Relaxed structures from a DFT study of these cases:
- the reaction MoCl5 → MoCl4(NH)* + Cl* (in which its Mo-Cl bond parts, with what it took from the surface in brackets) on AlN(0001), with NH2 on three in four of the top Al atoms and NH3 on the rest
- the reaction N-H* + MoCl5 → N-MoCl4* + HCl on AlN(0001), with NH2 on three in four of the top Al atoms and NH3 on the rest
- MoCl5 adsorbed on AlN(0001), with NH2 on three in four of the top Al atoms and NH3 on the rest

They can include metastable forms and reference structures, such as a clean host or a free molecule. Learned potentials proposed many of the starting structures, and made any amorphous part.

A slab (Al48Cl4H35MoN60, net moment 1 μB), relaxed in r2SCAN+rVV10 with the first 57 atoms held:
148
Lattice="10.7517 0 0 -5.3759 9.3113 0 0 0 30" pbc="T T F"
H 1.787 0.009 6
H -0.886 1.552 6
H 1.786 3.095 6
H 7.163 3.113 6
H 4.49 4.656 6
H 1.787 6.216 6
H 7.163 6.199 6
H -0.885 7.759 6
H 1.787 9.303 6
N 7.169 0.002 7.022
N 4.48 1.552 7.023
N 9.854 1.552 7.022
N 1.793 3.106 7.022
N 7.169 3.103 7.022
N -0.896 4.656 7.023
N 4.478 4.656 7.022
N -3.583 6.209 7.023
N 1.793 6.206 7.022
N -0.897 7.76 7.023
N 4.48 7.759 7.023
N -3.583 9.31 7.023
Al 3.621 0.063 7.587
Al 0.896 1.552 7.617
Al 6.199 1.552 7.587
Al 3.62 3.04 7.587
Al -1.755 3.167 7.587
Al 0.823 4.656 7.587
Al 6.272 4.656 7.617
Al -1.755 6.144 7.587
Al 3.62 6.271 7.587
Al 0.896 7.76 7.617
Al 6.199 7.759 7.587
Al 3.621 9.248 7.587
N 3.584 0 9.482
N 8.96 0 9.482
N 0.896 1.552 9.482
N 6.272 1.552 9.482
N -1.792 3.104 9.482
N 3.584 3.104 9.482
N 0.896 4.656 9.482
N 6.272 4.656 9.482
N -1.792 6.208 9.482
N 3.584 6.208 9.482
N -4.48 7.759 9.482
N 0.896 7.759 9.482
Al 1.792 0 10.07
Al 7.168 0 10.07
Al -0.896 1.552 10.07
Al 4.48 1.552 10.07
Al 1.792 3.104 10.07
Al 7.168 3.104 10.07
Al -0.896 4.656 10.07
Al 4.48 4.656 10.07
Al -3.584 6.208 10.07
Al 1.792 6.208 10.07
Al -0.896 7.759 10.07
Al 4.48 7.759 10.07
N 1.794 0.002 11.944
N 1.794 3.102 11.945
N -0.895 4.653 11.944
N 4.482 4.655 11.948
N 7.159 6.208 11.943
N 7.164 0.002 11.95
N 9.86 1.541 11.951
N 4.485 1.551 11.966
N 7.161 3.104 11.951
N 1.791 6.218 11.961
N -0.886 7.756 11.954
N 4.477 7.765 11.96
Al 8.958 3.095 12.545
Al 0.897 4.651 12.549
Al -1.803 6.205 12.549
Al 8.945 0.001 12.58
Al 0.904 1.55 12.573
Al 6.282 1.548 12.583
Al 3.583 3.108 12.567
Al 6.271 4.659 12.577
Al 3.593 6.205 12.56
Al -4.477 7.766 12.571
Al 0.9 7.777 12.587
Al -1.796 9.303 12.564
N 0.914 1.556 14.439
N 8.966 3.091 14.407
N 0.896 4.659 14.431
N 6.266 4.66 14.447
N -1.812 6.19 14.416
N 3.589 6.201 14.446
N -4.486 7.777 14.45
N -1.787 9.292 14.44
N 6.286 1.543 14.486
N 3.585 3.102 14.454
N 0.914 7.785 14.487
N 3.548 9.306 14.476
Al 4.477 1.54 14.976
Al -0.877 1.551 15.034
Al -0.909 4.644 14.971
Al 1.787 6.205 14.975
Al -0.905 7.723 15.047
Al 4.474 7.76 15.003
Al 1.802 0.012 15.103
Al 1.788 3.102 15.086
Al 7.188 3.127 15.066
Al 4.49 4.64 15.089
Al 7.154 6.211 15.083
Al 7.164 0.016 15.178
N 9.952 1.375 16.833
N -0.793 7.515 16.841
N 1.934 0.1 16.927
N 4.471 1.457 16.903
N 1.662 3.137 16.933
N 7.302 3.315 16.874
N -0.906 4.578 16.893
N 4.367 4.72 16.938
N 1.925 6.104 16.889
N 7.016 6.317 16.915
N 4.565 7.839 16.929
H 2.853 5.628 17.097
H 4.722 8.856 17.116
N 7.128 0.029 17.184
H 4.584 0.486 17.207
H -0.108 4.008 17.218
H -1.811 4.144 17.171
H -0.85 5.542 17.242
H 5.41 7.304 17.193
H 3.559 1.736 17.265
H 1.682 2.198 17.322
H -3.487 7.206 17.329
H 9.102 1.228 17.355
H -0.227 1.977 17.404
H 5.197 1.978 17.402
H 6.516 3.715 17.366
H 5.099 5.285 17.362
H 1.21 5.558 17.356
H 1.92 6.996 17.382
H -0.05 7.878 17.414
H 1.136 0.235 17.53
H 7.646 2.579 17.473
H 2.269 3.705 17.505
H 4.274 3.903 17.523
H 7.336 5.569 17.513
H -1.578 7.356 17.451
H -2.687 9.016 17.467
H 3.837 7.555 17.584
Mo 7.084 0.115 18.92
Cl 6.045 2.181 19.536
Cl 2.71 7.381 19.613
Cl -0.305 8.499 19.718
Cl 9.025 1.112 19.767

A slab (Al48Cl5H36MoN60, net moment 1 μB), relaxed in r2SCAN+rVV10 with the first 57 atoms held:
150
Lattice="10.7517 0 0 -5.3759 9.3113 0 0 0 30" pbc="T T F"
H 1.787 0.009 6
H -0.886 1.552 6
H 1.786 3.095 6
H 7.163 3.113 6
H 4.49 4.656 6
H 1.787 6.216 6
H 7.163 6.199 6
H -0.885 7.759 6
H 1.787 9.303 6
N 7.169 0.002 7.022
N 4.48 1.552 7.023
N 9.854 1.552 7.022
N 1.793 3.106 7.022
N 7.169 3.103 7.022
N -0.896 4.656 7.023
N 4.478 4.656 7.022
N -3.583 6.209 7.023
N 1.793 6.206 7.022
N -0.897 7.76 7.023
N 4.48 7.759 7.023
N -3.583 9.31 7.023
Al 3.621 0.063 7.587
Al 0.896 1.552 7.617
Al 6.199 1.552 7.587
Al 3.62 3.041 7.587
Al -1.755 3.167 7.587
Al 0.823 4.656 7.587
Al 6.272 4.656 7.617
Al -1.755 6.144 7.587
Al 3.62 6.271 7.587
Al 0.896 7.76 7.617
Al 6.199 7.759 7.587
Al 3.621 9.248 7.587
N 3.584 0 9.482
N 8.96 0 9.482
N 0.896 1.552 9.482
N 6.272 1.552 9.482
N -1.792 3.104 9.482
N 3.584 3.104 9.482
N 0.896 4.656 9.482
N 6.272 4.656 9.482
N -1.792 6.207 9.482
N 3.584 6.207 9.482
N -4.48 7.759 9.482
N 0.896 7.759 9.482
Al 1.792 0 10.07
Al 7.168 0 10.07
Al -0.896 1.552 10.07
Al 4.48 1.552 10.07
Al 1.792 3.104 10.07
Al 7.168 3.104 10.07
Al -0.896 4.656 10.07
Al 4.48 4.656 10.07
Al -3.584 6.207 10.07
Al 1.792 6.207 10.07
Al -0.896 7.759 10.07
Al 4.48 7.759 10.07
N 1.795 0.003 11.949
N 7.171 0.003 11.949
N 1.797 3.094 11.948
N -0.896 4.657 11.936
N 4.477 4.65 11.945
N 7.158 6.211 11.939
N 4.489 1.549 11.968
N 9.859 1.538 11.958
N 7.154 3.1 11.953
N 1.789 6.218 11.961
N -0.888 7.766 11.953
N 4.478 7.767 11.96
Al 8.954 3.103 12.524
Al 0.897 4.645 12.534
Al -1.802 6.213 12.539
Al 3.582 0.001 12.58
Al 0.904 1.546 12.576
Al 6.281 1.535 12.603
Al 3.589 3.1 12.581
Al 6.265 4.663 12.567
Al 3.596 6.205 12.553
Al -4.477 7.767 12.575
Al 0.9 7.787 12.588
Al 3.566 9.304 12.594
N -1.792 3.106 14.382
N 0.892 4.642 14.409
N 6.259 4.674 14.43
N -1.807 6.201 14.399
N 3.592 6.202 14.431
N 6.294 1.521 14.507
N 0.896 1.552 14.454
N 3.589 3.09 14.472
N -4.483 7.777 14.454
N 0.915 7.795 14.473
N -1.793 9.309 14.465
N 3.564 9.305 14.507
Al -0.907 4.658 14.95
Al 1.778 6.204 14.915
Al 4.495 1.537 15.045
Al -0.904 1.565 14.962
Al 7.169 3.127 15.019
Al -0.898 7.736 15.044
Al 4.479 7.75 15.026
Al 1.798 0.009 15.113
Al 1.791 3.106 15.09
Al 4.487 4.645 15.094
Al 7.165 6.21 15.072
Al 1.802 9.305 15.298
N -0.948 1.833 16.841
N 7.285 3.36 16.811
N 1.871 6.123 16.795
N -0.758 7.515 16.833
N 1.866 0.127 16.941
N 1.622 3.092 16.932
N -0.945 4.737 16.874
N 4.331 4.686 16.931
N 7.052 6.355 16.902
N 4.566 7.641 16.948
N 4.559 1.512 16.991
H -0.09 2.362 17.088
H 9.01 2.429 17.082
H 2.743 5.595 17.051
H -0.883 5.763 17.093
H 5.455 7.109 17.12
H 6.564 3.977 17.165
H -1.863 4.351 17.17
H 1.961 7.052 17.225
H 1.77 2.156 17.312
H -0.195 4.224 17.336
H 1.112 5.728 17.332
H -3.466 7.275 17.258
H 0.029 7.918 17.328
N 1.864 9.234 17.261
H 4.708 0.59 17.426
H 3.679 1.83 17.393
H 5.306 2.075 17.418
H 7.279 2.618 17.512
H 4.101 3.868 17.472
H 4.996 5.208 17.488
H 3.858 7.144 17.493
H -1.517 7.558 17.494
H 4.643 8.498 17.514
H -2.704 9.149 17.479
H 1.095 0.168 17.598
H 9.751 1.092 17.571
H 2.03 3.752 17.578
H 7.372 5.673 17.573
Mo 1.884 9.224 19.094
Cl 9.745 0.295 19.329
Cl 6.68 2.234 19.45
Cl 2.47 6.903 19.472
Cl -0.449 8.809 19.495
Cl 2.077 9.304 21.478

A slab (Al48H36N60), relaxed in r2SCAN+rVV10 with the first 57 atoms held:
144
Lattice="10.7517 0 0 -5.3759 9.3113 0 0 0 30" pbc="T T F"
H 1.787 0.009 6
H -0.886 1.552 6
H 1.786 3.095 6
H 7.163 3.113 6
H 4.49 4.656 6
H 1.787 6.216 6
H 7.163 6.199 6
H -0.885 7.759 6
H 1.787 9.303 6
N 7.169 0.002 7.022
N 4.48 1.552 7.023
N 9.854 1.552 7.022
N 1.793 3.106 7.022
N 7.169 3.103 7.022
N -0.896 4.656 7.023
N 4.478 4.656 7.022
N -3.583 6.209 7.023
N 1.793 6.206 7.022
N -0.897 7.76 7.023
N 4.48 7.759 7.023
N -3.583 9.31 7.023
Al 3.621 0.063 7.587
Al 0.896 1.552 7.617
Al 6.199 1.552 7.587
Al 3.62 3.041 7.587
Al -1.755 3.167 7.587
Al 0.823 4.656 7.587
Al 6.272 4.656 7.617
Al -1.755 6.144 7.587
Al 3.62 6.271 7.587
Al 0.896 7.76 7.617
Al 6.199 7.759 7.587
Al 3.621 9.248 7.587
N 3.584 0 9.482
N 8.96 0 9.482
N 0.896 1.552 9.482
N 6.272 1.552 9.482
N -1.792 3.104 9.482
N 3.584 3.104 9.482
N 0.896 4.656 9.482
N 6.272 4.656 9.482
N -1.792 6.207 9.482
N 3.584 6.207 9.482
N -4.48 7.759 9.482
N 0.896 7.759 9.482
Al 1.792 0 10.07
Al 7.168 0 10.07
Al -0.896 1.552 10.07
Al 4.48 1.552 10.07
Al 1.792 3.104 10.07
Al 7.168 3.104 10.07
Al -0.896 4.656 10.07
Al 4.48 4.656 10.07
Al -3.584 6.207 10.07
Al 1.792 6.207 10.07
Al -0.896 7.759 10.07
Al 4.48 7.759 10.07
N -0.889 1.549 11.946
N 7.167 3.111 11.946
N 1.787 9.307 11.946
N 1.794 0.005 11.952
N 4.478 1.551 11.958
N 1.788 3.102 11.952
N -0.895 4.658 11.958
N 4.483 4.653 11.952
N 1.793 6.212 11.952
N 7.163 6.207 11.951
N -0.893 7.755 11.951
N 4.481 7.758 11.958
Al 8.954 0.004 12.553
Al 0.898 1.552 12.583
Al 6.278 1.555 12.553
Al 3.578 3.107 12.567
Al 8.959 3.096 12.553
Al 0.902 4.659 12.567
Al 6.271 4.657 12.582
Al -1.8 6.211 12.567
Al 3.584 6.2 12.567
Al -4.473 7.765 12.567
Al 0.895 7.758 12.582
Al -1.79 9.303 12.567
N 8.947 0.004 14.427
N 6.282 1.561 14.428
N 8.963 3.09 14.428
N 0.897 1.551 14.461
N 3.573 3.101 14.451
N 0.899 4.667 14.451
N 6.272 4.657 14.461
N -1.811 6.202 14.453
N 3.593 6.199 14.451
N -4.474 7.779 14.452
N 0.894 7.758 14.461
N -1.777 9.297 14.453
Al 4.49 1.551 14.969
Al -0.902 4.647 14.97
Al 4.476 7.768 14.969
Al 1.81 0.017 15.084
Al 7.159 0.006 15.062
Al 9.855 1.541 15.064
Al 1.779 3.109 15.09
Al 7.178 3.108 15.063
Al 4.483 4.642 15.089
Al 1.803 6.216 15.088
Al 7.144 6.214 15.085
Al -0.889 7.735 15.087
N 7.037 0.021 16.923
N 1.956 0.149 16.926
N 9.902 1.425 16.925
N 4.587 1.541 16.9
N 1.631 3.151 16.934
N 7.254 3.205 16.924
N 4.513 4.485 16.932
N -0.952 4.566 16.901
N 1.923 6.318 16.932
N 6.954 6.267 16.928
N -0.845 7.543 16.929
N 4.435 7.848 16.9
H 5.423 0.98 17.171
H -0.022 1.928 17.242
H 4.697 2.514 17.212
H 6.402 3.667 17.239
H -0.164 3.982 17.208
H -1.857 4.123 17.174
H 3.537 7.455 17.209
H 1.686 8.364 17.239
H 4.503 8.852 17.175
H 3.718 1.147 17.271
H -0.857 5.515 17.272
H 5.211 7.291 17.267
H 7.821 0.452 17.398
H 9.139 1.885 17.407
H 7.237 2.312 17.402
H 1.809 4.005 17.44
H 3.68 4.196 17.422
H 2.582 5.73 17.419
H -3.587 7.135 17.399
H -1.699 7.281 17.4
H -2.762 8.846 17.384
H 1.136 0.252 17.509
H 1.968 2.352 17.456
H 5.018 5.18 17.468
H 7.26 5.494 17.504
H 1.067 6.408 17.464
H -0.333 8.194 17.51

A slab (Al48H36N60), relaxed in r2SCAN+rVV10 with the first 57 atoms held:
144
Lattice="10.7517 0 0 -5.3759 9.3113 0 0 0 30" pbc="T T F"
H 1.787 0.009 6
H -0.886 1.552 6
H 1.786 3.095 6
H 7.163 3.113 6
H 4.49 4.656 6
H 1.787 6.216 6
H 7.163 6.199 6
H -0.885 7.759 6
H 1.787 9.303 6
N 7.169 0.002 7.022
N 4.48 1.552 7.023
N 9.854 1.552 7.022
N 1.793 3.106 7.022
N 7.169 3.103 7.022
N -0.896 4.656 7.023
N 4.478 4.656 7.022
N -3.583 6.209 7.023
N 1.793 6.206 7.022
N -0.897 7.76 7.023
N 4.48 7.759 7.023
N -3.583 9.31 7.023
Al 3.621 0.063 7.587
Al 0.896 1.552 7.617
Al 6.199 1.552 7.587
Al 3.62 3.04 7.587
Al -1.755 3.167 7.587
Al 0.823 4.656 7.587
Al 6.272 4.656 7.617
Al -1.755 6.144 7.587
Al 3.62 6.271 7.587
Al 0.896 7.76 7.617
Al 6.199 7.759 7.587
Al 3.621 9.248 7.587
N 3.584 0 9.482
N 8.96 0 9.482
N 0.896 1.552 9.482
N 6.272 1.552 9.482
N -1.792 3.104 9.482
N 3.584 3.104 9.482
N 0.896 4.656 9.482
N 6.272 4.656 9.482
N -1.792 6.208 9.482
N 3.584 6.208 9.482
N -4.48 7.759 9.482
N 0.896 7.759 9.482
Al 1.792 0 10.07
Al 7.168 0 10.07
Al -0.896 1.552 10.07
Al 4.48 1.552 10.07
Al 1.792 3.104 10.07
Al 7.168 3.104 10.07
Al -0.896 4.656 10.07
Al 4.48 4.656 10.07
Al -3.584 6.208 10.07
Al 1.792 6.208 10.07
Al -0.896 7.759 10.07
Al 4.48 7.759 10.07
N 1.791 0.005 11.948
N 1.787 3.1 11.948
N 7.169 3.11 11.95
N 4.483 4.654 11.95
N 7.165 6.204 11.949
N -0.89 7.757 11.947
N -0.893 1.55 11.951
N 4.479 1.553 11.957
N -0.895 4.655 11.959
N 1.792 6.213 11.951
N 4.479 7.76 11.959
N 1.789 9.308 11.951
Al 8.955 0.005 12.567
Al 0.895 1.552 12.581
Al 6.279 1.556 12.561
Al 3.576 3.108 12.562
Al 8.959 3.096 12.568
Al 0.903 4.657 12.56
Al 6.27 4.655 12.583
Al -1.795 6.213 12.56
Al 3.583 6.202 12.564
Al -4.473 7.762 12.559
Al 0.895 7.76 12.582
Al -1.792 9.304 12.557
N 6.278 1.564 14.439
N 3.567 3.102 14.443
N 0.902 4.663 14.442
N -1.795 6.213 14.44
N -4.471 7.767 14.438
N -1.788 9.303 14.436
N 8.952 0.001 14.45
N 0.896 1.551 14.459
N -1.784 3.095 14.454
N 6.265 4.657 14.461
N 3.586 6.199 14.45
N 0.893 7.758 14.462
Al 4.483 1.551 14.957
Al -0.898 4.659 14.96
Al 4.482 7.758 14.973
Al 1.802 0.007 15.065
Al 7.161 0.003 15.084
Al 9.861 1.54 15.093
Al 1.773 3.107 15.082
Al 7.175 3.114 15.096
Al 4.48 4.639 15.081
Al 1.793 6.215 15.069
Al 7.161 6.208 15.072
Al -0.898 7.764 15.088
N 1.889 0.124 16.927
N 9.868 1.399 16.937
N 4.415 1.577 16.892
N 1.615 3.143 16.915
N 7.278 3.201 16.925
N 4.497 4.47 16.927
N -0.833 4.74 16.903
N 1.689 6.228 16.938
N 7.042 6.229 16.935
N 4.596 7.747 16.908
N -0.936 7.824 16.924
N 1.778 9.271 16.939
H 3.516 1.136 17.172
H 4.484 2.563 17.188
H 0.003 5.303 17.159
H 5.438 7.187 17.172
H 4.712 8.727 17.195
H 1.035 0.568 17.251
H 5.187 1.047 17.283
H -0.715 3.804 17.276
H -1.682 5.149 17.28
H 7.085 5.268 17.274
H 1.727 7.172 17.314
H 3.754 7.394 17.349
H 0.909 8.844 17.256
H 7.19 0.884 17.356
H 8.026 2.756 17.432
H 3.613 4.271 17.376
H 2.449 5.729 17.384
H -2.925 6.721 17.353
H -3.469 8.543 17.405
H 9.088 1.06 17.479
H -0.259 1.967 17.493
H 1.937 2.386 17.5
H 6.46 3.314 17.505
H 1.585 3.994 17.453
H 5.034 5.104 17.502
H -0.385 7.25 17.542
H -1.542 8.423 17.46
